Relaxed structures from a DFT study of W(CH3C(CH2)(CH3)N) adsorbed on W(110)

They can include metastable forms and reference structures, such as a clean host or a free molecule. Learned potentials proposed many of the starting structures, and made any amorphous part.

A slab (C4H8NW65), relaxed in rev-vdW-DF2 with the first 32 atoms held:
78
Lattice="10.9878 0 0 -3.6626 10.3594 0 0 0 25" pbc="T T F"
W 0 0 6
W 2.747 0 6
W 5.494 0 6
W 8.241 0 6
W -0.916 2.59 6
W 1.831 2.59 6
W 4.578 2.59 6
W 7.325 2.59 6
W -1.831 5.18 6
W 0.916 5.18 6
W 3.663 5.18 6
W 6.41 5.18 6
W -2.747 7.769 6
W 0 7.769 6
W 2.747 7.769 6
W 5.494 7.769 6
W 0.916 1.295 8.243
W 3.663 1.295 8.243
W 6.41 1.295 8.243
W 9.156 1.295 8.243
W 0 3.885 8.243
W 2.747 3.885 8.243
W 5.494 3.885 8.243
W 8.241 3.885 8.243
W -0.916 6.475 8.243
W 1.831 6.475 8.243
W 4.578 6.475 8.243
W 7.325 6.475 8.243
W -1.831 9.064 8.243
W 0.916 9.064 8.243
W 3.663 9.064 8.243
W 6.41 9.064 8.243
W 0.002 0 10.477
W 2.749 0.012 10.489
W -0.903 2.592 10.478
W 1.85 2.61 10.464
W 4.586 2.588 10.485
W 7.341 2.579 10.505
W -1.83 5.177 10.49
W 0.909 5.186 10.494
W 3.665 5.179 10.494
W 6.415 5.169 10.487
W 5.468 7.746 10.463
W -0.009 7.779 10.496
W 2.739 7.758 10.473
W 8.236 7.762 10.485
W 4.575 10.349 10.513
W 1.835 10.355 10.503
W 2.752 3.887 12.638
W 1.849 6.488 12.649
W 4.583 6.498 12.637
W 0.894 9.058 12.65
W 3.676 1.275 12.676
W 6.373 1.336 12.714
W 0.945 1.358 12.653
W -0.019 3.901 12.656
W 5.501 3.878 12.652
W 8.246 3.873 12.652
W 7.35 6.447 12.658
W -0.905 6.482 12.663
W 6.453 9.007 12.674
W 3.679 9.076 12.719
W 9.198 1.258 12.778
W -1.85 9.06 12.754
N 7.687 0.363 13.991
W -3.589 10.322 14.562
C 7.903 0.298 15.481
H 8.634 2.351 15.643
H 3.154 8.775 15.694
H 6.864 2.194 15.779
C 5.632 10.047 15.76
H 2.136 10.23 15.883
C 7.823 1.722 16.046
H 5.555 8.961 15.963
C 3.127 9.801 16.099
H 9.722 0.159 16.684
H 7.91 1.698 17.143
H 3.258 9.743 17.19

A slab (C4H8NW65), relaxed in rev-vdW-DF2 with the first 32 atoms held:
78
Lattice="10.9878 0 0 -3.6626 10.3594 0 0 0 25" pbc="T T F"
W 0 0 6
W 2.747 0 6
W 5.494 0 6
W 8.241 0 6
W -0.916 2.59 6
W 1.831 2.59 6
W 4.578 2.59 6
W 7.325 2.59 6
W -1.831 5.18 6
W 0.916 5.18 6
W 3.663 5.18 6
W 6.41 5.18 6
W -2.747 7.769 6
W 0 7.769 6
W 2.747 7.769 6
W 5.494 7.769 6
W 0.916 1.295 8.243
W 3.663 1.295 8.243
W 6.41 1.295 8.243
W 9.156 1.295 8.243
W 0 3.885 8.243
W 2.747 3.885 8.243
W 5.494 3.885 8.243
W 8.241 3.885 8.243
W -0.916 6.475 8.243
W 1.831 6.475 8.243
W 4.578 6.475 8.243
W 7.325 6.475 8.243
W -1.831 9.064 8.243
W 0.916 9.064 8.243
W 3.663 9.064 8.243
W 6.41 9.064 8.243
W -0.894 2.623 10.445
W -0.003 0.014 10.48
W 5.493 0.001 10.524
W 1.854 2.585 10.495
W 4.593 2.582 10.504
W 7.337 2.606 10.474
W 0.92 5.18 10.494
W 3.666 5.169 10.493
W 6.409 5.182 10.49
W 9.149 5.194 10.494
W -0.009 7.764 10.483
W 2.718 7.752 10.468
W 5.478 7.762 10.485
W 8.226 7.78 10.499
W -0.91 10.357 10.502
W 4.565 10.355 10.477
W 9.187 1.347 12.632
W -0.005 3.883 12.625
W -0.914 6.486 12.649
W 1.822 6.474 12.638
W 0.913 1.272 12.665
W 3.618 1.277 12.737
W 2.749 3.863 12.663
W 5.495 3.855 12.664
W 8.219 3.913 12.655
W 4.578 6.47 12.652
W 7.312 6.469 12.677
W 3.652 9.014 12.689
W 6.381 9.047 12.744
W -1.876 9.05 12.655
W 0.873 9.066 12.732
W 6.431 1.337 12.75
N 2.848 10.302 14.309
W 4.873 10.303 14.543
C 0.437 10.208 14.657
H 3.697 0.924 14.754
H -0.327 9.661 15.236
C 1.808 10.174 15.378
H 1.866 7.99 15.481
H 5.541 1.953 15.804
C 1.982 8.859 16.148
C 5.633 0.998 16.344
H 2.984 8.806 16.604
H 6.62 0.974 16.838
H 1.234 8.788 16.951
H 4.861 0.956 17.128

A slab (C4H8NW65), relaxed in rev-vdW-DF2 with the first 32 atoms held:
78
Lattice="10.9878 0 0 -3.6626 10.3594 0 0 0 25" pbc="T T F"
W 0 0 6
W 2.747 0 6
W 5.494 0 6
W 8.241 0 6
W -0.916 2.59 6
W 1.831 2.59 6
W 4.578 2.59 6
W 7.325 2.59 6
W -1.831 5.18 6
W 0.916 5.18 6
W 3.663 5.18 6
W 6.41 5.18 6
W -2.747 7.769 6
W 0 7.769 6
W 2.747 7.769 6
W 5.494 7.769 6
W 0.916 1.295 8.243
W 3.663 1.295 8.243
W 6.41 1.295 8.243
W 9.156 1.295 8.243
W 0 3.885 8.243
W 2.747 3.885 8.243
W 5.494 3.885 8.243
W 8.241 3.885 8.243
W -0.916 6.475 8.243
W 1.831 6.475 8.243
W 4.578 6.475 8.243
W 7.325 6.475 8.243
W -1.831 9.064 8.243
W 0.916 9.064 8.243
W 3.663 9.064 8.243
W 6.41 9.064 8.243
W 2.755 0 10.493
W 5.502 0.024 10.456
W -0.909 2.581 10.493
W 1.837 2.575 10.473
W 4.566 2.598 10.498
W 7.324 2.591 10.495
W 0.91 5.164 10.486
W 3.652 5.186 10.511
W 6.398 5.189 10.5
W 9.138 5.167 10.463
W 0 7.768 10.474
W 2.759 7.779 10.489
W 5.509 7.769 10.475
W 8.243 7.761 10.496
W -3.652 10.351 10.496
W 4.588 10.354 10.495
W 6.409 1.29 12.636
W 0.012 3.859 12.635
W 8.244 3.89 12.64
W 3.691 9.062 12.639
W 0.935 1.284 12.652
W 3.648 1.323 12.672
W 9.169 1.285 12.657
W 5.556 3.841 12.664
W 2.758 3.879 12.72
W -0.938 6.447 12.688
W 1.777 6.498 12.749
W 4.576 6.466 12.73
W 7.295 6.479 12.676
W 6.424 9.047 12.658
W -1.816 9.053 12.718
W 0.93 9.099 12.671
N 3.135 5.547 14.001
W 0.345 7.565 14.583
H 1.265 4.207 15.538
C 2.922 5.63 15.5
H 2.879 3.457 15.717
H 4.795 6.702 15.808
C 1.993 6.833 15.796
H 4.94 4.927 15.942
H 2.603 7.758 15.879
C 2.265 4.333 15.985
C 4.292 5.79 16.168
H 1.519 6.682 16.795
H 2.154 4.352 17.079
H 4.178 5.865 17.26

A slab (C4H8NW65), relaxed in rev-vdW-DF2 with the first 32 atoms held:
78
Lattice="10.9878 0 0 -3.6626 10.3594 0 0 0 25" pbc="T T F"
W 0 0 6
W 2.747 0 6
W 5.494 0 6
W 8.241 0 6
W -0.916 2.59 6
W 1.831 2.59 6
W 4.578 2.59 6
W 7.325 2.59 6
W -1.831 5.18 6
W 0.916 5.18 6
W 3.663 5.18 6
W 6.41 5.18 6
W -2.747 7.769 6
W 0 7.769 6
W 2.747 7.769 6
W 5.494 7.769 6
W 0.916 1.295 8.243
W 3.663 1.295 8.243
W 6.41 1.295 8.243
W 9.156 1.295 8.243
W 0 3.885 8.243
W 2.747 3.885 8.243
W 5.494 3.885 8.243
W 8.241 3.885 8.243
W -0.916 6.475 8.243
W 1.831 6.475 8.243
W 4.578 6.475 8.243
W 7.325 6.475 8.243
W -1.831 9.064 8.243
W 0.916 9.064 8.243
W 3.663 9.064 8.243
W 6.41 9.064 8.243
W 0.012 0.003 10.481
W 2.757 0.028 10.455
W -0.918 2.596 10.504
W 1.816 2.611 10.492
W 4.572 2.592 10.495
W 7.321 2.579 10.488
W 0.9 5.197 10.5
W 3.652 5.181 10.487
W 6.397 5.151 10.461
W 9.156 5.172 10.507
W -2.734 7.764 10.477
W 0.007 7.793 10.473
W 2.753 7.769 10.488
W 5.494 7.759 10.488
W 4.588 10.349 10.492
W 1.841 10.358 10.497
W 9.15 1.233 12.635
W 3.65 1.296 12.635
W 2.717 3.892 12.649
W 5.505 3.889 12.638
W 0.936 9.077 12.636
W 0.878 1.292 12.652
W 6.404 1.299 12.658
W 8.233 3.881 12.712
W 1.841 6.475 12.653
W 4.559 6.483 12.667
W 7.281 6.46 12.672
W 6.426 9.039 12.715
W -1.813 9.085 12.682
W 3.679 9.064 12.667
W -0.041 3.858 12.764
W -0.878 6.515 12.799
W -2.655 7.677 14.611
H 8.597 3.736 14.74
C -1.266 3.979 14.691
N -1.181 6.45 14.804
H -0.874 3.084 15.211
H 1.098 5.188 15.466
C -1.077 5.218 15.612
C 0.321 5.197 16.246
H 7.833 5.284 16.284
C 8.845 5.238 16.721
H 0.442 4.297 16.868
H 0.465 6.088 16.875
H 8.906 4.326 17.335
H -1.996 6.104 17.388
